Relaxed structures from a DFT study of the etch step *WCl4 + *Cl → WCl5(g) (the W is an adatom, and takes Cl from the terrace) on W(110) with 0.9 Cl per nm² on its terrace

They can include metastable forms and reference structures, such as a clean host or a free molecule. Learned potentials proposed many of the starting structures, and made any amorphous part.

A slab (Cl5W65), relaxed in r2SCAN+rVV10 with the first 32 atoms held:
70
Lattice="10.9511 0 0 -3.6504 10.3248 0 0 0 22.5" pbc="T T F"
W 0.913 1.291 6
W 3.65 1.291 6
W 6.388 1.291 6
W 9.126 1.291 6
W 0 3.872 6
W 2.738 3.872 6
W 5.475 3.872 6
W 8.213 3.872 6
W -0.913 6.453 6
W 1.825 6.453 6
W 4.563 6.453 6
W 7.301 6.453 6
W -1.825 9.034 6
W 0.913 9.034 6
W 3.65 9.034 6
W 6.388 9.034 6
W 0 0 8.235
W 2.738 0 8.235
W 5.476 0 8.235
W 8.213 0 8.235
W -0.913 2.581 8.235
W 1.825 2.581 8.235
W 4.563 2.581 8.235
W 7.301 2.581 8.235
W -1.825 5.162 8.235
W 0.913 5.162 8.235
W 3.65 5.162 8.235
W 6.388 5.162 8.235
W -2.738 7.744 8.235
W 0 7.744 8.235
W 2.738 7.744 8.235
W 5.475 7.744 8.235
W 0.935 1.286 10.466
W 3.661 1.288 10.49
W 6.383 1.298 10.478
W 9.135 1.291 10.492
W -0.007 3.851 10.453
W 2.724 3.879 10.497
W 5.459 3.88 10.479
W 8.2 3.875 10.463
W -0.899 6.438 10.477
W 1.824 6.451 10.469
W 4.548 6.455 10.479
W 7.297 6.453 10.471
W -1.814 9.031 10.471
W 0.928 9.034 10.489
W 6.399 9.031 10.481
W 3.668 9.065 10.459
W 8.202 0.067 12.62
W 1.834 2.542 12.644
W 4.569 2.587 12.636
W 7.291 2.59 12.637
W 10.024 2.572 12.582
W 9.083 5.133 12.611
W 6.383 5.182 12.629
W -2.699 7.7 12.62
W 5.532 7.741 12.632
W 2.762 7.778 12.65
W -0.914 10.294 12.625
W 5.459 0.006 12.708
W 0.886 5.106 12.714
W 3.656 5.188 12.746
W -0.025 7.704 12.712
W -3.603 10.306 12.666
Cl 5.832 9.435 14.552
W 1.781 6.569 14.724
Cl 2.561 8.968 14.919
Cl 0.772 4.387 15.153
Cl 3.805 5.406 15.284
Cl -0.279 7.659 15.253

A slab (Cl5W65), relaxed in r2SCAN+rVV10 with the first 32 atoms held:
70
Lattice="10.9511 0 0 -3.6504 10.3248 0 0 0 22.5" pbc="T T F"
W 0.913 1.291 6
W 3.65 1.291 6
W 6.388 1.291 6
W 9.126 1.291 6
W 0 3.872 6
W 2.738 3.872 6
W 5.475 3.872 6
W 8.213 3.872 6
W -0.913 6.453 6
W 1.825 6.453 6
W 4.563 6.453 6
W 7.301 6.453 6
W -1.825 9.034 6
W 0.913 9.034 6
W 3.65 9.034 6
W 6.388 9.034 6
W 0 0 8.235
W 2.738 0 8.235
W 5.476 0 8.235
W 8.213 0 8.235
W -0.913 2.581 8.235
W 1.825 2.581 8.235
W 4.563 2.581 8.235
W 7.301 2.581 8.235
W -1.825 5.162 8.235
W 0.913 5.162 8.235
W 3.65 5.162 8.235
W 6.388 5.162 8.235
W -2.738 7.744 8.235
W 0 7.744 8.235
W 2.738 7.744 8.235
W 5.475 7.744 8.235
W 0.916 1.286 10.47
W 3.643 1.295 10.487
W 6.387 1.289 10.479
W 9.12 1.293 10.484
W -0.004 3.857 10.465
W 2.712 3.868 10.475
W 5.483 3.873 10.48
W 8.208 3.883 10.477
W -0.912 6.447 10.475
W 7.315 6.447 10.476
W 1.855 6.452 10.48
W 4.571 6.467 10.458
W -1.823 9.039 10.468
W 0.924 9.013 10.478
W 3.642 9.041 10.477
W 6.387 9.039 10.482
W 0.014 0 12.635
W 2.719 0.001 12.622
W 4.547 2.571 12.601
W 10.021 2.555 12.598
W 3.694 5.173 12.65
W -2.73 7.745 12.633
W -0.036 7.785 12.598
W 5.492 7.764 12.598
W 4.6 10.296 12.631
W 7.322 2.564 12.663
W 0.882 5.153 12.658
W 6.412 5.167 12.685
W 9.105 5.182 12.68
W 1.844 10.305 12.66
W 1.842 2.57 12.768
W 2.727 7.764 12.766
Cl 5.796 1.669 14.574
W 2.309 5.175 14.727
Cl 4.852 5.109 14.968
Cl -0.209 5.304 14.984
Cl 2.071 2.839 15.301
Cl 2.53 7.5 15.302

A slab (Cl5W65), relaxed in r2SCAN+rVV10 with the first 32 atoms held:
70
Lattice="10.9511 0 0 -3.6504 10.3248 0 0 0 22.5" pbc="T T F"
W 0.913 1.291 6
W 3.65 1.291 6
W 6.388 1.291 6
W 9.126 1.291 6
W 0 3.872 6
W 2.738 3.872 6
W 5.475 3.872 6
W 8.213 3.872 6
W -0.913 6.453 6
W 1.825 6.453 6
W 4.563 6.453 6
W 7.301 6.453 6
W -1.825 9.034 6
W 0.913 9.034 6
W 3.65 9.034 6
W 6.388 9.034 6
W 0 0 8.235
W 2.738 0 8.235
W 5.476 0 8.235
W 8.213 0 8.235
W -0.913 2.581 8.235
W 1.825 2.581 8.235
W 4.563 2.581 8.235
W 7.301 2.581 8.235
W -1.825 5.162 8.235
W 0.913 5.162 8.235
W 3.65 5.162 8.235
W 6.388 5.162 8.235
W -2.738 7.744 8.235
W 0 7.744 8.235
W 2.738 7.744 8.235
W 5.475 7.744 8.235
W 0.918 1.285 10.475
W 3.642 1.296 10.491
W 6.381 1.287 10.475
W 9.122 1.284 10.47
W -0.009 3.861 10.452
W 2.719 3.866 10.49
W 5.477 3.86 10.477
W 8.201 3.873 10.467
W 7.309 6.446 10.496
W -0.919 6.458 10.47
W 1.855 6.456 10.476
W 4.574 6.466 10.479
W -1.812 9.041 10.455
W 0.929 9.024 10.489
W 3.652 9.036 10.479
W 6.397 9.036 10.49
W 0.003 0.004 12.616
W 2.736 0.001 12.629
W 5.49 0.005 12.636
W 7.328 2.587 12.635
W 10.018 2.559 12.589
W 0.866 5.155 12.639
W 3.659 5.158 12.639
W -0.042 7.773 12.601
W 5.433 7.798 12.642
W 4.565 10.322 12.636
W 1.821 2.555 12.745
W 4.636 2.553 12.668
W -1.791 5.141 12.684
W 6.462 5.141 12.682
W -2.704 7.766 12.66
W 2.741 7.721 12.787
Cl 6.756 6.91 14.55
W 2.202 5.045 14.721
Cl 4.611 4.227 14.801
Cl -0.29 5.426 14.958
Cl 1.764 2.752 15.276
Cl 2.624 7.347 15.337

A slab (Cl5W65, net moment 0.3 μB), relaxed in r2SCAN+rVV10 with the first 32 atoms held:
70
Lattice="10.9511 0 0 -3.6504 10.3248 0 0 0 22.5" pbc="T T F"
W 0.913 1.291 6
W 3.65 1.291 6
W 6.388 1.291 6
W 9.126 1.291 6
W 0 3.872 6
W 2.738 3.872 6
W 5.475 3.872 6
W 8.213 3.872 6
W -0.913 6.453 6
W 1.825 6.453 6
W 4.563 6.453 6
W 7.301 6.453 6
W -1.825 9.034 6
W 0.913 9.034 6
W 3.65 9.034 6
W 6.388 9.034 6
W 0 0 8.235
W 2.738 0 8.235
W 5.476 0 8.235
W 8.213 0 8.235
W -0.913 2.581 8.235
W 1.825 2.581 8.235
W 4.563 2.581 8.235
W 7.301 2.581 8.235
W -1.825 5.162 8.235
W 0.913 5.162 8.235
W 3.65 5.162 8.235
W 6.388 5.162 8.235
W -2.738 7.744 8.235
W 0 7.744 8.235
W 2.738 7.744 8.235
W 5.475 7.744 8.235
W 0.934 1.286 10.464
W 3.661 1.288 10.489
W 6.383 1.298 10.479
W 9.136 1.292 10.492
W -0.008 3.852 10.454
W 2.723 3.88 10.497
W 5.458 3.881 10.481
W 8.2 3.875 10.464
W -0.9 6.438 10.478
W 1.824 6.45 10.472
W 4.547 6.454 10.479
W 7.296 6.453 10.471
W -1.814 9.031 10.471
W 0.927 9.035 10.488
W 6.399 9.031 10.481
W 3.669 9.065 10.458
W 8.203 0.067 12.619
W 1.833 2.54 12.637
W 4.569 2.586 12.637
W 7.292 2.589 12.637
W 10.026 2.572 12.583
W 9.084 5.134 12.611
W 6.379 5.183 12.629
W -2.697 7.702 12.619
W 5.531 7.74 12.632
W 2.763 7.779 12.647
W -0.913 10.294 12.625
W 5.459 0.007 12.706
W 0.884 5.104 12.72
W -0.024 7.706 12.711
W -3.603 10.308 12.666
W 3.651 5.188 12.754
Cl 5.837 9.436 14.551
W 1.773 6.588 14.735
Cl 2.572 8.977 14.918
Cl 0.727 4.44 15.175
Cl -0.285 7.688 15.25
Cl 3.789 5.408 15.29

A slab (Cl5W65, net moment 0.7 μB), relaxed in r2SCAN+rVV10 with the first 32 atoms held:
70
Lattice="10.9511 0 0 -3.6504 10.3248 0 0 0 22.5" pbc="T T F"
W 0.913 1.291 6
W 3.65 1.291 6
W 6.388 1.291 6
W 9.126 1.291 6
W 0 3.872 6
W 2.738 3.872 6
W 5.475 3.872 6
W 8.213 3.872 6
W -0.913 6.453 6
W 1.825 6.453 6
W 4.563 6.453 6
W 7.301 6.453 6
W -1.825 9.034 6
W 0.913 9.034 6
W 3.65 9.034 6
W 6.388 9.034 6
W 0 0 8.235
W 2.738 0 8.235
W 5.476 0 8.235
W 8.213 0 8.235
W -0.913 2.581 8.235
W 1.825 2.581 8.235
W 4.563 2.581 8.235
W 7.301 2.581 8.235
W -1.825 5.162 8.235
W 0.913 5.162 8.235
W 3.65 5.162 8.235
W 6.388 5.162 8.235
W -2.738 7.744 8.235
W 0 7.744 8.235
W 2.738 7.744 8.235
W 5.475 7.744 8.235
W 0.914 1.286 10.479
W 3.652 1.29 10.47
W 6.379 1.304 10.468
W 9.108 1.282 10.469
W -0.016 3.845 10.465
W 2.72 3.881 10.495
W 5.455 3.886 10.483
W 8.206 3.872 10.48
W -0.904 6.439 10.483
W 1.821 6.454 10.483
W 4.549 6.467 10.485
W 7.295 6.455 10.477
W -1.807 9.025 10.474
W 0.929 9.024 10.481
W 3.659 9.044 10.458
W 6.4 9.033 10.467
W 8.237 0.034 12.58
W 5.474 0.057 12.611
W 1.875 2.517 12.635
W 4.558 2.597 12.632
W 7.305 2.613 12.638
W 10 2.585 12.644
W 6.368 5.167 12.635
W 9.065 5.193 12.626
W -2.735 7.748 12.629
W 5.513 7.756 12.624
W -3.632 10.306 12.618
W -0.916 10.318 12.621
W 0.873 5.17 12.726
W 2.776 7.802 12.693
W 3.623 5.204 12.776
W 0.038 7.72 12.774
Cl 0.532 3.297 14.522
W 1.654 6.439 14.905
Cl 3.122 8.308 15.101
Cl 3.629 5.047 15.239
Cl -0.181 8.04 15.194
Cl 0.835 5.528 16.869

A slab (Cl5W65, net moment 0.6 μB), relaxed in r2SCAN+rVV10 with the first 32 atoms held:
70
Lattice="10.9511 0 0 -3.6504 10.3248 0 0 0 22.5" pbc="T T F"
W 0.913 1.291 6
W 3.65 1.291 6
W 6.388 1.291 6
W 9.126 1.291 6
W 0 3.872 6
W 2.738 3.872 6
W 5.475 3.872 6
W 8.213 3.872 6
W -0.913 6.453 6
W 1.825 6.453 6
W 4.563 6.453 6
W 7.301 6.453 6
W -1.825 9.034 6
W 0.913 9.034 6
W 3.65 9.034 6
W 6.388 9.034 6
W 0 0 8.235
W 2.738 0 8.235
W 5.476 0 8.235
W 8.213 0 8.235
W -0.913 2.581 8.235
W 1.825 2.581 8.235
W 4.563 2.581 8.235
W 7.301 2.581 8.235
W -1.825 5.162 8.235
W 0.913 5.162 8.235
W 3.65 5.162 8.235
W 6.388 5.162 8.235
W -2.738 7.744 8.235
W 0 7.744 8.235
W 2.738 7.744 8.235
W 5.475 7.744 8.235
W 0.898 1.267 10.457
W 3.632 1.283 10.474
W 6.38 1.296 10.466
W 9.112 1.298 10.468
W 0.014 3.862 10.484
W 2.731 3.877 10.458
W 5.477 3.892 10.474
W 8.208 3.882 10.489
W -0.891 6.438 10.492
W 1.839 6.443 10.484
W 4.58 6.474 10.457
W 7.315 6.45 10.482
W -1.818 9.022 10.481
W 0.902 9.036 10.489
W 3.638 9.045 10.468
W 6.386 9.036 10.489
W 5.481 0.003 12.634
W 8.189 0.017 12.639
W 4.56 2.583 12.643
W 7.3 2.575 12.634
W 9.998 2.577 12.62
W -1.819 5.161 12.64
W -2.723 7.734 12.637
W 0.003 7.738 12.64
W 2.729 7.784 12.62
W 5.474 7.778 12.6
W 7.268 10.316 12.6
W 1.794 2.546 12.661
W 3.673 5.204 12.662
W 6.412 5.164 12.682
W -0.906 10.301 12.682
W 0.974 5.119 12.819
W 2.992 3.688 14.81
Cl 1.897 1.364 14.874
Cl 4.808 5.495 14.88
Cl 4.987 2.28 15.032
Cl 1.011 5.094 15.252
Cl 3.049 3.639 17.185

A slab (Cl5W65), relaxed in r2SCAN+rVV10 with the first 32 atoms held:
70
Lattice="10.9511 0 0 -3.6504 10.3248 0 0 0 22.5" pbc="T T F"
W 0.913 1.291 6
W 3.65 1.291 6
W 6.388 1.291 6
W 9.126 1.291 6
W 0 3.872 6
W 2.738 3.872 6
W 5.475 3.872 6
W 8.213 3.872 6
W -0.913 6.453 6
W 1.825 6.453 6
W 4.563 6.453 6
W 7.301 6.453 6
W -1.825 9.034 6
W 0.913 9.034 6
W 3.65 9.034 6
W 6.388 9.034 6
W 0 0 8.235
W 2.738 0 8.235
W 5.476 0 8.235
W 8.213 0 8.235
W -0.913 2.581 8.235
W 1.825 2.581 8.235
W 4.563 2.581 8.235
W 7.301 2.581 8.235
W -1.825 5.162 8.235
W 0.913 5.162 8.235
W 3.65 5.162 8.235
W 6.388 5.162 8.235
W -2.738 7.744 8.235
W 0 7.744 8.235
W 2.738 7.744 8.235
W 5.475 7.744 8.235
W 0.92 1.283 10.473
W 3.651 1.296 10.49
W 6.38 1.303 10.472
W 9.124 1.289 10.485
W -0.015 3.843 10.458
W 2.717 3.874 10.498
W 5.459 3.884 10.49
W 8.199 3.869 10.453
W -0.903 6.439 10.476
W 1.826 6.447 10.48
W 4.554 6.464 10.506
W 7.296 6.452 10.481
W -1.817 9.03 10.469
W 0.928 9.046 10.474
W 6.396 9.04 10.461
W 3.667 9.06 10.462
W 4.572 2.591 12.629
W 7.283 2.588 12.632
W 10.011 2.556 12.598
W 8.195 7.78 12.6
W -3.645 10.317 12.632
W -0.926 10.306 12.627
W 4.572 10.321 12.602
W 5.443 0.002 12.71
W 1.862 2.568 12.704
W 0.877 5.087 12.658
W 6.462 5.125 12.659
W 9.084 5.163 12.65
W -0.015 7.715 12.659
W 2.748 7.81 12.665
W 5.478 7.781 12.679
W 3.611 5.242 12.772
Cl 5.346 6.071 14.59
Cl -0.571 6.325 14.739
W 1.899 6.397 14.686
Cl 1.398 3.803 14.915
Cl 2.305 8.936 14.939
Cl 2.804 6.235 16.81
